Relaxed structures from a DFT study of these cases:
- HfCl4 adsorbed on a full inhibitor layer of hexanethiol (bound by HexSH + OH* → C6H13S* + H2O; 4.2 per nm²) on amorphous HfO2 with 6.7 OH per nm²
- the reaction [C6H13S]* + HfCl4 → Cl* + [C6H13S]HfCl3 at a full inhibitor layer of hexanethiol (bound by HexSH + OH* → C6H13S* + H2O; 4.2 per nm²) on amorphous HfO2 with 6.7 OH per nm²
- the reaction O-H* + HfCl4 → O-HfCl3* + HCl at a full inhibitor layer of hexanethiol (bound by HexSH + OH* → C6H13S* + H2O; 4.2 per nm²) on amorphous HfO2 with 6.7 OH per nm²
- HfCl4 adsorbed on a full inhibitor layer of hexanethiol (bound by HexSH + OH* → C6H13S* + H2O; 4.2 per nm²), less one molecule per cell, on amorphous HfO2 with 6.7 OH per nm²
- the reaction O-H* + HfCl4 → O-HfCl3* + HCl at a full inhibitor layer of hexanethiol (bound by HexSH + OH* → C6H13S* + H2O; 4.2 per nm²), less one molecule per cell, on amorphous HfO2 with 6.7 OH per nm²
- the reaction HfCl4 → HfCl3* + Cl* at a full inhibitor layer of hexanethiol (bound by HexSH + OH* → C6H13S* + H2O; 4.2 per nm²), less one molecule per cell, on amorphous HfO2 with 6.7 OH per nm²
- the reaction [C6H13S]* + HfCl4 → Cl* + [C6H13S]HfCl3 at a full inhibitor layer of hexanethiol (bound by HexSH + OH* → C6H13S* + H2O; 4.2 per nm²), less one molecule per cell, on amorphous HfO2 with 6.7 OH per nm²

They can include metastable forms and reference structures, such as a clean host or a free molecule. Learned potentials proposed many of the starting structures, and made any amorphous part.

A slab (C30Cl4H74Hf29O58S5), relaxed in r2SCAN+rVV10 with the first 49 atoms held:
200
Lattice="11.0452 0 0 -0.3012 10.8186 0 0 0 35" pbc="T T F"
H 3.936 6.808 6
O 4.147 7.473 6.655
H 0.503 1.544 7.021
H 2.618 3.776 7.005
O 1.034 0.885 7.479
O 1.971 3.436 7.627
H 6.892 8.544 7.691
O 1.544 9.102 7.87
O 9.528 8.735 8.066
Hf 3.057 7.979 8.209
H 4.377 10.627 8.22
O 2.018 6.307 8.3
O 4.565 9.685 8.311
O 6.901 8.257 8.61
Hf -0.088 9.996 8.559
O 10.165 4.413 8.75
Hf 2.333 1.742 8.914
O 4.261 1.958 8.916
Hf 1.026 4.792 8.981
H 6.879 6.044 8.958
O 9.872 0.572 9.287
O 6.962 5.309 9.578
O 7.571 2.533 9.751
Hf 8.725 8.243 9.782
O 1.72 0.124 9.932
Hf 5.617 9.168 10.042
O 1.548 3.061 10.13
Hf 8.717 4.309 10.109
O 3.958 7.954 10.117
Hf 5.618 2.347 10.356
O 9.403 6.454 10.389
O 10.53 9.066 10.431
O 5.564 0.263 10.567
Hf 8.797 1.012 10.78
O 7.66 9.826 10.836
O 0.983 5.385 10.872
O 5.046 4.194 10.951
O 6.887 7.56 10.973
O 9.74 2.813 11.216
Hf 6.206 5.764 11.69
O 1.466 8.172 11.661
Hf 0.733 10.249 11.7
Hf -0.152 6.857 11.828
Hf 0.517 3.438 11.92
O 7.726 4.499 11.956
O 4.279 2.079 12.061
O 6.846 1.814 12.203
Hf 3.387 7.977 12.179
O 5.192 9.052 12.168
O 9.98 0.194 12.253
O 1.013 1.507 12.356
O 4.185 6.154 12.363
O 10.275 5.045 12.611
O 2.802 10.185 12.592
Hf 5.14 0.315 12.686
Hf 7.376 8.692 12.742
Hf 4.038 3.962 12.796
O 9.399 8.117 12.808
O 2.048 4.138 13.172
O 6.803 6.858 13.415
O 6.684 10.436 13.504
Hf 7.403 3.172 13.579
O 5.788 4.37 13.604
O 0.432 9.917 13.719
O 0.391 6.848 13.931
Hf 10.779 1.081 13.99
O -0.033 3.163 14.22
O 8.852 1.791 14.295
O 3.011 8.078 14.287
O 3.805 2.793 14.535
O 4.424 0.128 14.646
Hf 10.256 5.136 14.599
O 8.26 4.729 14.847
Hf 10.128 8.606 14.758
Hf 2.218 10.091 14.764
O 6.469 1.845 14.94
O 7.867 8.692 14.935
Hf 7.884 0.215 15.138
O 1.561 1.231 15.067
Hf 1.924 3.362 15.091
H 4.816 7.012 15.068
Hf 7.465 6.633 15.309
O 9.581 10.527 15.344
O 3.27 5.284 15.363
Hf 1.874 6.828 15.426
O 9.498 6.828 15.621
O 5.384 6.75 15.813
O 0.895 8.629 15.834
O 0.791 5.011 15.861
Hf 4.695 1.709 15.952
H 6.599 3.528 16.595
O 5.655 3.464 16.769
O 3.138 3.103 16.889
Hf 4.488 5.154 16.97
S 2.995 10.706 17.242
S 6.738 0.416 17.383
H 1.158 0.979 17.358
H 9.116 4.967 17.63
H 5.54 9.001 17.613
H 2.896 3.126 17.833
S 6.992 6.046 17.794
S 2.938 7.109 17.807
C 1.825 0.547 18.107
H 0.518 9.48 18.242
C 6.196 9.621 18.228
H 7.898 3.842 18.254
C 8.288 4.862 18.333
H 7.176 9.141 18.28
H 0.7 7.157 18.655
H 2.167 1.341 18.776
H 1.428 5.553 18.881
C 0.827 10.287 18.913
H 10.203 0.358 18.998
H 4.619 2.092 18.975
C 1.599 6.626 18.979
H 6.002 3.066 19.427
S 4.009 4.421 19.4
H 4.588 10.185 19.519
C 5.616 9.822 19.616
H 1.547 9.857 19.616
C 10.981 0.013 19.691
C 4.96 2.87 19.668
C 8.766 5.137 19.751
H 9.015 6.201 19.842
H 9.703 4.586 19.904
H 5.078 7.755 19.945
H 9.708 8.944 20.084
H 6.181 10.606 20.132
H 0.253 0.892 20.267
C 1.97 6.988 20.408
C 5.646 8.547 20.447
H 2.085 8.074 20.491
H 6.679 8.179 20.51
H 6.792 5.198 20.623
H 2.942 6.547 20.644
H 3.376 0.836 20.659
C 10.105 9.798 20.651
H 7.615 3.653 20.787
C 7.768 4.739 20.828
H 8.145 10.628 20.983
H 2.662 2.378 21.117
C 4.814 2.359 21.096
H -0.047 6.914 21.187
H 5.618 1.636 21.286
H 0.842 5.405 21.324
H -0.125 9.398 21.267
C 3.476 1.681 21.354
C 0.94 6.494 21.416
C 9.024 10.347 21.573
H 4.966 3.185 21.799
H 4.043 9.052 21.798
C 5.102 8.767 21.852
H 9.689 0.451 22.038
C 8.235 5.12 22.224
H 8.286 8.412 22.21
H 8.328 6.211 22.289
H 4.699 6.707 22.307
H 5.621 9.619 22.313
H 1.755 10.324 22.26
H 9.244 4.726 22.396
H 1.173 0.964 22.657
H 6.308 7.238 22.739
C 5.256 7.544 22.744
C 8.636 9.348 22.653
C 3.311 1.163 22.775
C 1.326 6.847 22.847
H 1.447 7.936 22.935
C 2.033 0.354 22.956
H 4.172 0.536 23.038
H 6.281 4.924 23.098
H 2.311 6.416 23.067
H 7.307 3.527 23.32
C 7.309 4.623 23.326
H 9.494 9.107 23.287
H 7.829 9.717 23.294
H 3.32 2.005 23.479
H 10.388 6.812 23.679
H 0.19 5.284 23.782
C 0.322 6.367 23.887
C 4.808 7.789 24.177
H 3.76 8.096 24.214
Cl 10.092 2.161 24.297
C 1.535 10.665 24.376
H 0.606 10.098 24.478
H 5.401 8.584 24.64
C 7.7 5.145 24.701
H 7.646 6.237 24.731
H 2.359 10.013 24.677
H 4.913 6.893 24.793
Cl 6.529 1.02 24.876
H 8.727 4.866 24.954
H 1.797 0.677 25.087
C 0.746 6.695 25.313
H 7.041 4.762 25.484
H 0.855 7.773 25.452
H 1.708 6.233 25.55
Hf 8.629 1.219 25.807
H 0.015 6.337 26.041
Cl 9.08 9.958 26.444
Cl 8.531 2.581 27.656

A slab (C30Cl4H74Hf29O58S5), relaxed in r2SCAN+rVV10 with the first 49 atoms held:
200
Lattice="11.0452 0 0 -0.3012 10.8186 0 0 0 35" pbc="T T F"
H 3.936 6.808 6
O 4.147 7.473 6.655
H 0.503 1.544 7.021
H 2.618 3.776 7.005
O 1.034 0.885 7.479
O 1.971 3.436 7.627
H 6.892 8.544 7.691
O 1.544 9.102 7.869
O 9.528 8.735 8.066
Hf 3.057 7.979 8.209
H 4.377 10.627 8.22
O 2.018 6.307 8.3
O 4.565 9.685 8.311
O 6.901 8.257 8.61
Hf -0.088 9.996 8.559
O 10.165 4.413 8.75
Hf 2.333 1.742 8.914
O 4.261 1.958 8.916
Hf 1.026 4.792 8.981
H 6.879 6.044 8.958
O 9.872 0.572 9.287
O 6.962 5.309 9.578
O 7.571 2.533 9.751
Hf 8.725 8.243 9.782
O 1.72 0.124 9.932
Hf 5.617 9.168 10.042
O 1.548 3.061 10.13
Hf 8.717 4.309 10.109
O 3.958 7.954 10.117
Hf 5.618 2.347 10.356
O 9.403 6.454 10.389
O 10.53 9.066 10.431
O 5.564 0.263 10.567
Hf 8.797 1.012 10.78
O 7.66 9.826 10.836
O 0.983 5.385 10.872
O 5.046 4.194 10.951
O 6.887 7.56 10.973
O 9.74 2.813 11.216
Hf 6.206 5.764 11.69
O 1.466 8.172 11.661
Hf 0.733 10.249 11.7
Hf -0.152 6.857 11.828
Hf 0.517 3.438 11.92
O 7.726 4.499 11.956
O 4.279 2.079 12.061
O 6.846 1.814 12.203
Hf 3.387 7.977 12.179
O 5.192 9.052 12.168
O 9.987 0.198 12.254
O 1.01 1.516 12.349
O 4.156 6.139 12.348
O 10.306 5.043 12.633
O 2.815 10.206 12.576
Hf 5.13 0.3 12.672
Hf 3.975 3.94 12.75
O 9.409 8.103 12.796
Hf 7.369 8.695 12.763
O 2.026 4.117 13.23
O 5.769 4.35 13.492
O 6.737 6.906 13.468
O 6.675 10.461 13.537
Hf 7.452 3.167 13.562
O 0.437 9.928 13.713
Hf 10.802 1.101 13.988
O 0.407 6.838 13.975
O 8.873 1.803 14.234
O 2.973 8.115 14.246
O -0.007 3.179 14.294
O 4.435 0.202 14.64
O 3.883 2.871 14.582
O 8.251 4.861 14.588
Hf 10.245 5.115 14.631
H 5.644 4.991 14.693
Hf 10.129 8.612 14.747
Hf 2.239 10.131 14.75
O 7.935 8.721 14.884
O 1.632 1.223 15.008
Hf 7.925 0.22 15.144
O 6.537 1.976 15.054
Hf 1.959 3.311 15.203
Hf 7.491 6.641 15.361
O 9.608 10.564 15.36
O 3.185 5.317 15.524
Hf 1.888 6.953 15.461
O 5.804 5.424 15.631
O 9.499 6.834 15.626
O 0.907 8.707 15.84
Hf 4.798 1.71 15.986
O 0.769 5.113 16.052
O 3.387 3.117 16.886
S 6.074 10.49 17.007
O 0.892 2.857 17.117
Cl 9.141 3.966 17.118
Hf 4.444 5.173 17.061
S 2.94 10.699 17.242
H 0.79 1.946 17.409
S 3.516 7.475 17.452
H 0.846 0.336 17.557
H 2.988 2.884 17.733
S 6.62 6.777 17.915
S 5.961 3.189 18.043
Hf 0.229 4.56 18.036
H 1.084 9.666 18.226
C 1.354 10.723 18.158
Cl -0.025 6.928 18.441
H 8.757 6.237 18.818
C 6.417 10.29 18.784
H 6.689 9.238 18.887
H 8.753 0.101 19.08
H 7.595 1.419 19.095
Cl 2.587 4.777 19.073
H 2.903 9.031 19.08
H 7.563 5.008 19.245
C 7.747 6.083 19.184
C 3.099 7.964 19.166
H 5.434 10.424 19.249
H 4.018 2.427 19.31
C 7.75 0.386 19.419
H 2.18 7.448 19.435
H 1.69 1.597 19.531
C 5.072 2.598 19.535
C 1.813 0.507 19.551
H 5.497 1.628 19.791
H 2.84 0.325 19.888
H 5.116 8.188 19.877
Cl 10.705 3.57 20.133
C 4.176 7.746 20.205
H 10.868 0.086 20.294
H 4.365 6.677 20.346
H 4.978 4.577 20.357
H 7.64 7.844 20.417
C 7.593 6.755 20.539
H 0.693 9.623 20.566
C 0.564 10.714 20.578
C 5.182 3.561 20.709
C 7.65 0.302 20.946
H 6.612 6.531 20.969
H 9.67 6.537 21.049
H 6.207 3.574 21.094
H 6.587 0.313 21.23
H 8.052 2.395 21.19
H 7.74 10.159 21.301
H 3.218 2.977 21.36
H 3.483 9.431 21.351
H 9.43 1.384 21.52
C 8.695 6.315 21.498
C 3.741 8.377 21.527
H 8.666 5.226 21.621
C 8.346 1.45 21.663
C 4.186 3.217 21.816
H 2.819 7.896 21.883
C 1.129 0.423 21.983
H 0.85 1.484 22.034
H 2.209 0.383 22.183
H 3.694 5.259 22.216
H 5.742 8.744 22.225
H 4.509 2.315 22.352
C 4.811 8.305 22.608
H 8.55 8.079 22.724
C 3.979 4.368 22.792
H 5.04 7.256 22.831
C 8.604 6.99 22.86
H 10.069 10.476 22.876
H 0.408 9.412 23.028
C 0.102 10.465 23.074
C 8.033 1.517 23.152
H 6.944 1.528 23.292
H 1.978 3.806 23.317
H 4.927 4.614 23.292
H 10.713 6.958 23.257
H 8.218 3.662 23.389
H 7.669 6.701 23.359
H 8.393 0.608 23.648
H 9.725 2.786 23.633
H 4.186 10.069 23.667
C 8.646 2.748 23.809
C 2.9 4.099 23.834
C 9.787 6.666 23.767
H 9.85 5.582 23.911
C 4.414 9.019 23.894
H 2.289 6.158 24.111
H 3.485 8.581 24.279
C 0.685 0.205 24.463
H 0.375 1.251 24.534
H 3.192 3.242 24.453
H 6.429 9.402 24.597
H 1.756 0.163 24.685
C 2.629 5.312 24.715
H 8.478 2.763 24.888
H 9.636 8.45 24.985
C 5.502 8.946 24.957
C 9.696 7.366 25.116
H 3.534 5.626 25.242
H 5.725 7.907 25.213
H -0.139 10.466 25.242
H 1.86 5.106 25.462
H 8.801 7.052 25.66
H 10.564 7.152 25.744
H 5.208 9.461 25.874

A slab (C30H74Hf28O58S5), relaxed in r2SCAN+rVV10 with the first 49 atoms held:
195
Lattice="11.0452 0 0 -0.3012 10.8186 0 0 0 35" pbc="T T F"
H 3.936 6.808 6
O 4.147 7.473 6.655
H 0.503 1.544 7.021
H 2.618 3.776 7.005
O 1.034 0.885 7.479
O 1.971 3.436 7.627
H 6.892 8.544 7.691
O 1.544 9.102 7.869
O 9.528 8.735 8.066
Hf 3.057 7.979 8.209
H 4.377 10.627 8.22
O 2.018 6.307 8.3
O 4.565 9.685 8.311
O 6.901 8.257 8.61
Hf -0.088 9.996 8.559
O 10.165 4.413 8.75
Hf 2.333 1.742 8.914
O 4.261 1.958 8.916
Hf 1.026 4.792 8.981
H 6.879 6.044 8.958
O 9.872 0.572 9.287
O 6.962 5.309 9.578
O 7.571 2.533 9.751
Hf 8.725 8.243 9.782
O 1.72 0.124 9.932
Hf 5.617 9.168 10.042
O 1.548 3.061 10.13
Hf 8.717 4.309 10.109
O 3.958 7.954 10.117
Hf 5.618 2.347 10.356
O 9.403 6.454 10.389
O 10.53 9.066 10.431
O 5.564 0.263 10.567
Hf 8.797 1.012 10.78
O 7.66 9.826 10.836
O 0.983 5.385 10.872
O 5.046 4.194 10.951
O 6.887 7.56 10.973
O 9.74 2.813 11.216
Hf 6.206 5.764 11.69
O 1.466 8.172 11.661
Hf 0.733 10.249 11.7
Hf -0.152 6.857 11.828
Hf 0.517 3.438 11.92
O 7.726 4.499 11.956
O 4.279 2.079 12.061
O 6.846 1.814 12.203
Hf 3.387 7.977 12.179
O 5.192 9.052 12.168
O 9.977 0.196 12.262
O 4.167 6.148 12.347
O 1.013 1.504 12.354
O 10.288 5.048 12.606
O 2.812 10.204 12.576
Hf 5.116 0.31 12.684
Hf 3.972 3.949 12.745
O 9.399 8.108 12.787
Hf 7.368 8.7 12.752
O 2.021 4.123 13.195
O 5.779 4.354 13.486
O 6.777 6.882 13.457
O 6.659 10.457 13.532
Hf 7.447 3.149 13.582
O 0.432 9.919 13.723
O 0.395 6.883 13.928
Hf 10.798 1.099 13.993
O -0.026 3.166 14.249
O 8.853 1.783 14.268
O 2.966 8.124 14.266
O 3.86 2.873 14.545
Hf 10.28 5.128 14.591
O 4.397 0.216 14.655
H 5.687 4.968 14.667
Hf 10.115 8.617 14.74
O 8.301 4.736 14.796
Hf 2.232 10.114 14.752
O 7.923 8.724 14.874
O 6.468 1.956 15.024
Hf 7.895 0.205 15.144
O 1.6 1.217 15.066
Hf 1.951 3.403 15.204
O 3.237 5.361 15.34
Hf 7.49 6.626 15.339
Hf 1.836 6.898 15.427
O 9.592 10.556 15.374
O 5.827 5.41 15.616
O 9.506 6.83 15.628
O 0.813 5.099 15.841
O 0.881 8.649 15.874
Hf 4.704 1.763 15.999
H 0.919 1.754 16.946
O 3.333 3.242 16.913
Hf 4.372 5.001 16.914
S 6.031 10.5 17.026
O 0.707 2.694 17.08
S 2.947 10.565 17.244
H 0.852 0.171 17.671
H 1.308 2.987 17.781
S 6.636 6.984 17.788
S 6.079 3.236 17.865
S 2.697 6.531 18.055
H 8.972 6.487 18.104
C 1.391 10.538 18.207
H 1.133 9.478 18.258
H 7.96 5.135 18.637
H 4.047 8.454 18.583
C 8.07 6.222 18.662
H 8.886 0.106 18.792
H 7.816 1.496 18.827
C 6.49 10.428 18.785
H 4.388 1.944 19.03
H 6.68 9.371 18.988
C 7.952 0.486 19.224
C 3.356 7.839 19.156
C 5.2 2.606 19.346
H 5.576 10.71 19.315
H 2.49 8.452 19.403
C 1.888 0.302 19.6
H 1.793 1.396 19.576
H 3.81 4.189 19.828
H 2.917 0.101 19.919
H 5.929 1.995 19.88
C 8.181 6.731 20.089
H 8.088 7.823 20.09
H 10.331 6.772 20.178
H 4.972 6.881 20.179
C 4.662 3.669 20.288
C 4.008 7.335 20.43
H 10.644 10.688 20.354
H 5.43 4.429 20.474
C 0.645 10.532 20.644
H 9.633 5.258 20.72
H 7.34 6.35 20.682
H 0.791 9.443 20.672
C 8.046 0.544 20.752
H 8.279 2.677 20.817
C 9.498 6.346 20.753
H 4.438 9.415 20.802
H 9.793 1.806 20.925
H 3.397 6.562 20.906
H 8.236 10.462 21.141
H 7.03 0.527 21.171
C 8.751 1.793 21.268
H 3.573 2.173 21.382
C 4.212 8.514 21.387
C 4.227 3.026 21.602
H 6.282 8.227 21.851
H 3.269 8.727 21.909
C 1.196 0.286 22.033
H 0.875 1.336 22.062
H 5.114 2.605 22.095
H 2.582 4.32 22.107
H 2.277 0.296 22.227
C 9.568 6.828 22.195
H 9.369 7.908 22.227
H 0.641 7.136 22.388
C 5.334 8.314 22.396
C 3.51 3.957 22.569
H 0.128 5.499 22.726
C 8.707 1.922 22.786
H 4.124 4.847 22.755
H 8.759 6.362 22.773
H 8.988 4.069 22.877
C -0.145 6.549 22.878
H 5.201 7.364 22.929
H 10.187 10.212 22.902
H 5.421 10.409 22.861
H 10.484 3.145 22.982
H 7.659 1.948 23.11
C 0.206 10.321 23.141
H 9.139 1.027 23.243
H 0.616 9.306 23.153
C 9.434 3.16 23.289
C 5.438 9.455 23.402
H 7.592 9.428 23.627
H 2.636 2.348 23.686
C 3.188 3.271 23.891
H 4.549 9.456 24.043
C 6.698 9.378 24.255
H 4.125 2.964 24.369
H 9.408 3.238 24.378
H 1.415 4.403 24.408
C -0.189 6.86 24.369
C 0.67 0.138 24.514
H 0.261 1.152 24.528
H 10.48 7.871 24.546
H 1.726 0.207 24.788
C 2.382 4.143 24.842
H 0.795 6.783 24.835
H 6.741 8.438 24.81
H 10.187 6.168 24.885
H 6.75 10.196 24.976
H 2.907 5.077 25.061
H -0.139 10.38 25.289
H 2.193 3.637 25.791

A slab (C30H74Hf28O58S5), relaxed in r2SCAN+rVV10 with the first 49 atoms held:
195
Lattice="11.0452 0 0 -0.3012 10.8186 0 0 0 35" pbc="T T F"
H 3.936 6.808 6
O 4.147 7.473 6.655
H 0.503 1.544 7.021
H 2.618 3.776 7.005
O 1.034 0.885 7.479
O 1.971 3.436 7.627
H 6.892 8.544 7.691
O 1.544 9.102 7.869
O 9.528 8.735 8.066
Hf 3.057 7.979 8.209
H 4.377 10.627 8.22
O 2.018 6.307 8.3
O 4.565 9.685 8.311
O 6.901 8.257 8.61
Hf -0.088 9.996 8.559
O 10.165 4.413 8.75
Hf 2.333 1.742 8.914
O 4.261 1.958 8.916
Hf 1.026 4.792 8.981
H 6.879 6.044 8.958
O 9.872 0.572 9.287
O 6.962 5.309 9.578
O 7.571 2.533 9.751
Hf 8.725 8.243 9.782
O 1.72 0.124 9.932
Hf 5.617 9.168 10.042
O 1.548 3.061 10.13
Hf 8.717 4.309 10.109
O 3.958 7.954 10.117
Hf 5.618 2.347 10.356
O 9.403 6.454 10.389
O 10.53 9.066 10.431
O 5.564 0.263 10.567
Hf 8.797 1.012 10.78
O 7.66 9.826 10.836
O 0.983 5.385 10.872
O 5.046 4.194 10.951
O 6.887 7.56 10.973
O 9.74 2.813 11.216
Hf 6.206 5.764 11.69
O 1.466 8.172 11.661
Hf 0.733 10.249 11.7
Hf -0.152 6.857 11.828
Hf 0.517 3.438 11.92
O 7.726 4.499 11.956
O 4.279 2.079 12.061
O 6.846 1.814 12.203
Hf 3.387 7.977 12.179
O 5.192 9.052 12.168
O 9.976 0.195 12.265
O 1.008 1.503 12.341
O 4.169 6.14 12.363
O 10.278 5.046 12.588
O 2.818 10.197 12.577
Hf 5.129 0.302 12.677
Hf 7.378 8.703 12.74
Hf 3.965 3.934 12.76
O 9.398 8.115 12.782
O 2.025 4.127 13.2
O 6.796 6.88 13.437
O 5.777 4.347 13.502
O 6.674 10.457 13.518
Hf 7.461 3.144 13.579
O 0.442 9.913 13.723
O 0.377 6.899 13.917
Hf 10.815 1.096 14
O -0.027 3.171 14.24
O 8.869 1.793 14.266
O 2.964 8.103 14.267
O 4.424 0.199 14.64
O 3.865 2.907 14.642
H 5.665 5.006 14.586
Hf 10.249 5.146 14.568
Hf 10.122 8.619 14.737
O 8.271 4.748 14.804
Hf 2.239 10.122 14.756
O 7.918 8.724 14.87
O 1.639 1.218 15.009
O 6.492 1.929 15.007
Hf 7.908 0.207 15.134
Hf 1.889 3.371 15.247
Hf 7.484 6.658 15.327
Hf 1.821 6.895 15.436
O 9.596 10.551 15.357
O 3.183 5.302 15.494
O 5.766 5.527 15.539
O 9.495 6.84 15.63
O 0.749 5.133 15.81
O 0.884 8.646 15.882
Hf 4.742 1.715 15.997
Hf 4.481 5.077 16.948
S 6.076 10.474 17.027
O 1.041 2.91 17.149
O 3.442 3.182 17.109
S 2.981 10.634 17.244
H 2.477 3.03 17.477
H 0.566 3.674 17.491
H 1.048 0.697 17.56
S 6.2 3.252 17.753
S 6.569 6.956 17.789
S 2.71 6.541 18.016
C 1.713 0.067 18.15
H 8.907 6.551 18.179
H 0.978 9.884 18.211
C 8.003 6.29 18.738
H 3.203 8.752 18.741
H 8.913 0.086 18.804
H 7.86 1.483 18.821
H 7.928 5.201 18.763
C 6.511 10.428 18.792
H 6.682 9.372 19.013
C 7.982 0.476 19.23
H 4.367 2.631 19.216
C 2.916 7.846 19.277
H 5.592 10.722 19.31
C 5.425 2.853 19.368
C 1.957 0.653 19.542
H 1.77 1.733 19.517
H 5.903 1.939 19.723
H 1.915 7.991 19.688
H 3.01 0.527 19.817
H 4.905 7.412 19.933
H 5.076 4.858 20.098
C 8.068 6.882 20.135
H 8.018 7.975 20.066
H 10.21 6.868 20.322
H 0.044 0.077 20.376
C 5.616 3.951 20.4
H 6.674 4.231 20.437
C 3.914 7.547 20.378
H 1.032 9.743 20.646
C 0.808 10.817 20.625
H 7.189 6.57 20.711
C 8.071 0.55 20.759
H 8.274 2.684 20.818
H 3.96 9.653 20.822
H 9.802 1.839 20.926
H 9.444 5.4 20.899
C 9.341 6.493 20.877
H 3.658 6.614 20.893
H 7.055 0.526 21.176
H 8.272 10.477 21.157
C 8.761 1.81 21.27
C 3.954 8.706 21.377
H 6.077 8.731 21.689
H 4.095 3.28 21.779
C 5.167 3.511 21.788
C 1.364 0.58 22.009
H 5.679 2.574 22.042
H 3.032 8.713 21.973
H 0.973 1.604 22.056
H 2.448 0.664 22.17
C 9.366 7.039 22.299
H 9.173 8.12 22.276
C 5.166 8.67 22.297
H 0.44 7.302 22.503
H 4.896 5.465 22.64
C 8.715 1.945 22.787
H 6.525 4.841 22.786
H 5.215 7.705 22.816
H 5.091 10.757 22.81
H 8.835 4.109 22.868
C 5.467 4.555 22.854
H 8.536 6.601 22.871
H 10.445 10.384 22.919
H 10.396 3.3 22.982
H -0.13 5.715 22.978
C 10.676 6.782 23.03
H 7.671 1.894 23.119
H 0.936 9.578 23.133
C 0.461 10.566 23.131
H 9.216 1.088 23.248
C 9.347 3.237 23.284
C 5.174 9.793 23.327
H 7.323 9.881 23.578
H 4.28 9.712 23.957
C 6.426 9.776 24.193
H 4.116 3.801 24.349
C 5.17 4.094 24.274
H 9.309 3.317 24.373
C 0.916 0.394 24.5
H 0.414 1.364 24.532
H 5.755 3.192 24.488
C 10.626 7.226 24.485
H 10.359 8.283 24.561
H 1.971 0.562 24.732
H 6.51 8.831 24.738
H 6.427 10.587 24.924
H 9.874 6.656 25.036
H 0.541 7.087 24.986
H 4.885 6.067 25.129
H 6.537 5.463 25.249
C 5.485 5.17 25.305
H 0.194 10.592 25.294
H 5.287 4.83 26.323
